Relaxed surfaces of CuInSiS4 (I-4)

Miller indices refer to the conventional cell with roughly a = 5.5 Å, c = 9.8 Å. A slab's termination, or an adsorbate's site, needn't be the most stable one. Unless it was free, the lattice is the bulk crystal's, which may come from another functional.

A (100) slab with H added as an adsorbate (3 Cu, 1 H, 3 In, 12 S and 3 Si atoms, net moment 1 μB), relaxed in r2SCAN+rVV10 with the first 12 atoms held:
22
Lattice="5.5456 0 0 0 9.724 0 0 0 22.6451" pbc="T T F"
S 1.461 6.154 5.905
S 4.593 8.586 5.881
Si 0.196 7.242 7.053
Cu 2.498 5.248 7.633
In 3.227 9.054 7.781
S 4.28 6.286 8.39
S 1.545 3.562 8.703
S 1.15 8.349 8.724
S 4.138 1.403 8.812
Cu 0 0.092 10.073
Si 2.773 2.461 10.073
In 0 4.975 10.073
S 1.467 1.361 11.304
S 3.995 3.592 11.434
S 4.353 8.443 11.476
S 1.388 6.287 11.618
Cu 3.166 5.359 12.55
Si 0.055 7.434 12.908
In 2.924 0.139 13.017
H 3.817 1.221 13.995
S 4.335 6.235 14.11
S 1.203 8.569 14.226

A (100) slab with H added as an adsorbate (3 Cu, 1 H, 3 In, 12 S and 3 Si atoms, net moment 0.3 μB), relaxed in r2SCAN+rVV10 with the first 12 atoms held:
22
Lattice="5.5456 0 0 0 9.724 0 0 0 22.6451" pbc="T T F"
S 1.461 6.154 5.905
S 4.593 8.586 5.881
Si 0.196 7.242 7.053
Cu 2.498 5.248 7.633
In 3.227 9.054 7.781
S 4.28 6.286 8.39
S 1.545 3.562 8.703
S 1.15 8.349 8.724
S 4.138 1.403 8.812
Cu 0 0.092 10.073
Si 2.773 2.461 10.073
In 0 4.975 10.073
S 1.398 1.507 11.352
S 4.066 3.5 11.418
S 4.574 8.316 11.566
In 2.114 8.831 11.906
S 1.143 5.735 12.13
Cu 3.143 5.079 12.623
Si 0.004 7.255 13.148
S 4.137 6.089 14.331
S 1.248 8.41 14.339
H 3.222 7.088 14.552

A (100) slab with H added as an adsorbate (3 Cu, 1 H, 3 In, 12 S and 3 Si atoms, net moment 1 μB), relaxed in r2SCAN+rVV10 with the first 12 atoms held:
22
Lattice="5.5456 0 0 0 9.724 0 0 0 22.6451" pbc="T T F"
S 1.461 6.154 5.905
S 4.593 8.586 5.881
Si 0.196 7.242 7.053
Cu 2.498 5.248 7.633
In 3.227 9.054 7.781
S 4.28 6.286 8.39
S 1.545 3.562 8.703
S 1.15 8.349 8.724
S 4.138 1.403 8.812
Cu 0 0.092 10.073
Si 2.773 2.461 10.073
In 0 4.975 10.073
S 1.389 1.406 11.321
S 4.007 3.564 11.433
S 4.325 8.394 11.405
S 1.239 6.401 11.713
In 2.23 9.045 12.37
Cu 2.653 4.927 12.728
H 1.551 3.88 12.756
Si 5.257 7.264 13.043
S 3.989 6.103 14.116
S 0.84 8.573 14.271

A (100) slab (3 Cu, 3 In, 12 S and 3 Si atoms), relaxed in r2SCAN+rVV10 with the first 12 atoms held:
21
Lattice="5.5456 0 0 0 9.724 0 0 0 22.6451" pbc="T T F"
S 1.461 6.154 5.905
S 4.593 8.586 5.881
Si 0.196 7.242 7.053
Cu 2.498 5.248 7.633
In 3.227 9.054 7.781
S 4.28 6.286 8.39
S 1.545 3.562 8.703
S 1.15 8.349 8.724
S 4.138 1.403 8.812
Cu 0 0.092 10.073
Si 2.773 2.461 10.073
In 0 4.975 10.073
S 1.405 1.404 11.333
S 4.002 3.56 11.441
S 4.397 8.348 11.422
S 1.269 6.289 11.753
In 2.316 9.05 12.358
Cu 3.046 5.244 12.508
Si 5.35 7.244 13.093
S 4.086 6.15 14.236
S 0.956 8.582 14.265

A (100) slab (3 Cu, 3 In, 12 S and 3 Si atoms), relaxed in HSE06+D4 with the first 12 atoms held:
21
Lattice="5.5456 0 0 0 9.724 0 0 0 22.6451" pbc="T T F"
S 1.461 6.154 5.905
S 4.593 8.586 5.881
Si 0.196 7.242 7.053
Cu 2.498 5.248 7.633
In 3.227 9.054 7.781
S 4.28 6.286 8.39
S 1.545 3.562 8.703
S 1.15 8.349 8.724
S 4.138 1.403 8.812
Cu 0 0.092 10.073
Si 2.773 2.461 10.073
In 0 4.975 10.073
S 1.423 1.41 11.341
S 4.013 3.554 11.42
S 4.379 8.333 11.411
S 1.245 6.304 11.722
In 2.33 9.068 12.347
Cu 3.029 5.242 12.504
Si 5.345 7.246 13.069
S 4.092 6.171 14.229
S 0.959 8.588 14.225

A (100) slab with H added as an adsorbate (3 Cu, 1 H, 3 In, 12 S and 3 Si atoms, net moment 1 μB), relaxed in HSE06+D4 with the first 12 atoms held:
22
Lattice="5.5456 0 0 0 9.724 0 0 0 22.6451" pbc="T T F"
S 1.461 6.154 5.905
S 4.593 8.586 5.881
Si 0.196 7.242 7.053
Cu 2.498 5.248 7.633
In 3.227 9.054 7.781
S 4.28 6.286 8.39
S 1.545 3.562 8.703
S 1.15 8.349 8.724
S 4.138 1.403 8.812
Cu 0 0.092 10.073
Si 2.773 2.461 10.073
In 0 4.975 10.073
S 1.475 1.377 11.317
S 4.007 3.592 11.43
S 4.337 8.433 11.495
S 1.37 6.289 11.618
Cu 3.16 5.357 12.558
Si 0.07 7.461 12.89
In 2.916 0.16 12.99
H 3.82 1.199 14.002
S 4.357 6.214 14.098
S 1.221 8.565 14.214
